Relaxed surfaces of Cs2BAlTi2O8 (Pna21)

Miller indices refer to the conventional cell with roughly a = 9.6 Å, b = 11.3 Å, c = 9.0 Å. A slab's termination, or an adsorbate's site, needn't be the most stable one. Unless it was free, the lattice is the bulk crystal's, which may come from another functional.

A (001) slab (8 Al, 8 B, 16 Cs, 64 O and 16 Ti atoms), relaxed in r2SCAN with the first 56 atoms held:
112
Lattice="9.6307 0 0 0 11.1618 0 0 0 32.8328" pbc="T T F"
Cs 7.18 1.294 12.67
Cs 2.364 4.287 12.67
O 4.158 6.845 12.674
Cs 7.34 7.065 12.729
Cs 2.524 9.677 12.729
O 8.973 9.898 12.674
O 3.856 1.503 12.916
O 8.671 4.078 12.916
Ti 4.172 6.827 14.473
Ti 8.988 9.916 14.473
Ti 3.875 1.573 14.719
Ti 8.69 4.008 14.719
O 2.458 6.686 15.014
O 0.102 8.365 15.027
O 4.917 8.378 15.027
O 7.273 10.057 15.014
O 0.328 0.15 15.057
O 5.144 5.431 15.057
O 4.687 0.069 15.314
O 2.187 1.644 15.346
O 9.576 2.532 15.252
O 4.76 3.049 15.252
O 7.002 3.937 15.346
O 9.502 5.512 15.314
B 0.773 1.397 15.683
B 5.589 4.184 15.683
Al 0.852 6.921 15.651
Al 5.667 9.821 15.651
Cs 7.266 6.875 17.15
Cs 2.451 9.868 17.15
O 0.657 1.264 17.154
Cs 7.106 1.485 17.209
Cs 2.291 4.096 17.209
O 5.473 4.317 17.154
O 0.959 7.084 17.395
O 5.775 9.659 17.395
Ti 0.643 1.246 18.953
Ti 5.458 4.335 18.953
Ti 0.941 7.153 19.199
Ti 5.756 9.589 19.199
O 2.358 1.105 19.494
O 4.713 2.784 19.507
O 9.529 2.797 19.507
O 7.173 4.476 19.494
O 4.487 5.731 19.537
O 9.302 11.012 19.537
O 4.871 8.113 19.731
O 0.055 8.63 19.731
O 0.128 5.65 19.794
O 2.628 7.225 19.826
O 7.444 9.518 19.826
O 4.944 11.093 19.794
Al 3.963 1.341 20.131
Al 8.779 4.24 20.131
B 4.042 6.978 20.163
B 8.857 9.765 20.163
O 0.628 1.288 8.29
Cs 7.106 1.254 8.312
Cs 2.291 4.327 8.312
O 5.444 4.292 8.29
Cs 7.36 6.882 8.304
Cs 2.545 9.86 8.304
O 0.887 7.047 8.526
O 5.702 9.696 8.526
Ti 0.705 1.358 10.005
Ti 5.52 4.223 10.005
Ti 0.978 7.27 10.233
Ti 5.793 9.473 10.233
O 2.45 1.034 10.499
O 4.998 2.529 10.545
O 0.183 3.052 10.545
O 7.266 4.547 10.499
O 9.175 0.079 10.687
O 4.359 5.502 10.687
O 5.094 7.818 10.682
O 0.278 8.925 10.682
O 2.742 7.278 10.774
O 7.557 9.465 10.774
O 0.09 5.883 11.056
B 4.092 6.864 11.117
B 8.908 9.879 11.117
O 4.905 10.86 11.056
Al 4.044 1.216 11.153
Al 8.859 4.365 11.153
Cs 7.22 1.314 21.393
Cs 2.405 4.267 21.393
Cs 7.27 7.019 21.503
Cs 2.455 9.723 21.503
O 4.143 6.86 21.666
O 8.959 9.883 21.666
O 3.899 1.465 21.901
O 8.714 4.116 21.901
Ti 4.123 6.925 23.428
Ti 8.938 9.817 23.428
Ti 3.798 1.7 23.655
Ti 8.614 3.88 23.655
O 2.396 6.647 23.935
O 9.535 8.162 23.922
O 4.72 8.581 23.922
O 7.211 10.096 23.935
B 0.721 1.317 24.022
O 9.325 2.219 23.987
O 4.51 3.362 23.987
B 5.537 4.264 24.022
O 5.269 5.608 23.993
O 0.454 11.135 23.993
O 2.015 1.753 24.056
O 6.83 3.828 24.056
Al 0.725 6.708 24.16
Al 5.541 10.034 24.16
O 4.68 0.301 24.411
O 9.496 5.28 24.411

A (010) slab (4 Al, 4 B, 8 Cs, 32 O and 8 Ti atoms), relaxed in r2SCAN with the first 24 atoms held:
56
Lattice="8.9596 0 0 0 9.6307 0 0 0 27.8412" pbc="T T F"
O 8.604 7.002 12.277
Ti 7.977 8.69 12.348
Cs 1.507 2.291 12.436
O 6.173 8.671 12.418
B 8.941 5.589 12.524
Cs 5.928 2.364 12.626
Al 4.429 8.779 12.58
O 1.452 5.473 12.657
Ti 3.251 5.458 12.675
O 3.792 7.173 12.815
O 8.315 5.144 13.771
O 8.572 9.502 13.852
O 4.092 0.128 13.99
O 3.835 4.487 14.07
O 8.272 2.458 15.026
O 5.932 4.158 15.184
Ti 7.731 4.172 15.166
Cs 1.448 7.266 15.215
Al 8.909 0.852 15.261
B 4.461 4.042 15.318
O 1.694 0.959 15.424
Cs 5.987 7.34 15.405
Ti 3.497 0.941 15.493
O 4.124 2.628 15.564
O 3.824 8.99 8.564
O 8.739 5.033 8.662
Cs 6.246 7.457 9.114
O 3.978 2.287 9.411
Ti 3.249 0.572 9.595
O 1.349 0.655 9.551
O 6.162 4.286 9.618
Cs 1.581 7.008 9.666
Ti 8.021 4.05 9.818
O 8.493 2.183 9.929
Al 4.594 3.758 9.909
B 0.119 0.963 10.039
O 8.438 9.608 10.815
O 3.749 4.68 11.077
O 3.698 0.048 11.291
O 8.493 4.718 11.451
O 4.014 4.912 16.39
O 8.178 9.583 16.55
O 8.229 4.951 16.764
O 3.958 0.023 17.027
B 4.598 8.668 17.802
Al 0.114 5.873 17.932
O 4.013 7.447 17.912
Ti 3.541 5.581 18.023
Cs 6.061 2.623 18.175
O 1.682 5.345 18.223
Ti 7.729 9.059 18.246
O 5.829 8.975 18.291
O 8.458 7.344 18.43
Cs 1.766 2.174 18.727
O 4.259 4.598 19.179
O 8.304 0.641 19.277

A (100) slab (8 Al, 8 B, 16 Cs, 64 O and 16 Ti atoms), relaxed in r2SCAN with the first 64 atoms held:
112
Lattice="8.9596 0 0 0 11.1618 0 0 0 36.0828" pbc="T T F"
O 8.604 9.518 13.005
Cs 1.507 7.065 13.11
Cs 5.928 6.875 13.183
O 3.792 10.057 13.176
Cs 1.448 1.294 13.27
Cs 5.987 1.485 13.343
O 8.272 4.476 13.276
O 4.124 3.937 13.447
Ti 7.977 9.589 14.693
O 6.173 9.659 14.675
Al 4.429 9.821 14.782
B 4.461 4.184 14.86
O 5.932 4.317 14.976
Ti 7.731 4.335 14.991
O 3.835 5.431 15.305
O 3.805 8.378 15.532
O 8.572 11.093 15.505
O 8.509 8.113 15.579
O 8.285 2.784 15.736
O 4.03 3.049 15.689
O 4.092 0.069 15.762
O 8.315 5.731 15.962
O 1.452 6.845 16.291
Ti 3.251 6.827 16.277
B 8.941 6.978 16.407
Al 8.909 1.341 16.486
O 1.694 1.503 16.593
Ti 3.497 1.573 16.574
O 8.604 7.225 17.821
Cs 1.507 9.677 17.925
O 3.792 6.686 17.991
Cs 5.928 9.868 17.998
O 8.272 1.105 18.091
Cs 1.448 4.287 18.085
Cs 5.987 4.096 18.158
O 4.124 1.644 18.262
O 6.173 7.084 19.49
Ti 7.977 7.153 19.508
Al 4.429 6.921 19.597
B 4.461 1.397 19.676
Ti 7.731 1.246 19.806
O 5.932 1.264 19.792
O 3.835 0.15 20.121
O 8.572 5.65 20.321
O 3.805 8.365 20.347
O 8.509 8.63 20.394
O 4.03 2.532 20.504
O 8.285 2.797 20.551
O 4.092 5.512 20.578
O 8.315 11.012 20.777
O 1.452 9.898 21.106
Ti 3.251 9.916 21.092
B 8.941 9.765 21.223
Al 8.909 4.24 21.301
Ti 3.497 4.008 21.39
O 1.694 4.078 21.408
O 8.604 9.518 22.636
Cs 1.507 7.065 22.74
Cs 5.928 6.875 22.813
O 3.792 10.057 22.807
Cs 1.448 1.294 22.9
O 8.272 4.476 22.907
Cs 5.987 1.485 22.973
O 4.124 3.937 23.077
O 8.727 7.533 8.32
Cs 6.116 9.983 8.26
Cs 1.239 9.98 8.351
O 8.231 0.856 8.615
O 6.08 7.235 9.541
Ti 7.982 7.305 9.822
O 5.823 1.237 10.166
Ti 7.741 1.338 10.175
Al 4.599 6.907 10.239
O 3.805 0.035 10.382
B 4.521 1.223 10.51
O 3.665 8.241 10.74
O 8.292 8.908 10.702
O 8.31 2.928 10.848
O 4.163 5.418 10.907
O 8.563 5.907 10.876
O 3.888 2.308 11.066
O 8.327 0.068 11.374
Ti 3.178 9.849 11.484
O 1.423 9.917 11.45
Al 8.897 4.364 11.608
B 8.814 9.889 11.601
Ti 3.461 3.97 11.78
O 1.709 4.168 11.847
O 6.189 9.749 24.236
Ti 7.941 9.551 24.303
B 4.334 4.308 24.482
Al 4.417 9.945 24.475
O 5.902 4.336 24.632
Ti 7.658 4.268 24.599
O 3.847 5.649 24.709
O 8.367 7.889 25.017
O 4.084 0.326 25.207
O 3.83 8.509 25.235
O 8.643 10.999 25.175
O 8.145 2.66 25.343
O 3.813 3.327 25.38
B 0.041 6.804 25.573
O 8.284 5.616 25.701
Al 0.119 1.327 25.844
O 1.343 6.818 25.916
Ti 3.262 6.919 25.908
Ti 3.502 1.724 26.26
O 1.6 1.654 26.541
O 3.752 6.437 27.467
Cs 5.719 4.399 27.732
O 4.247 1.952 27.762
Cs 1.636 4.402 27.823
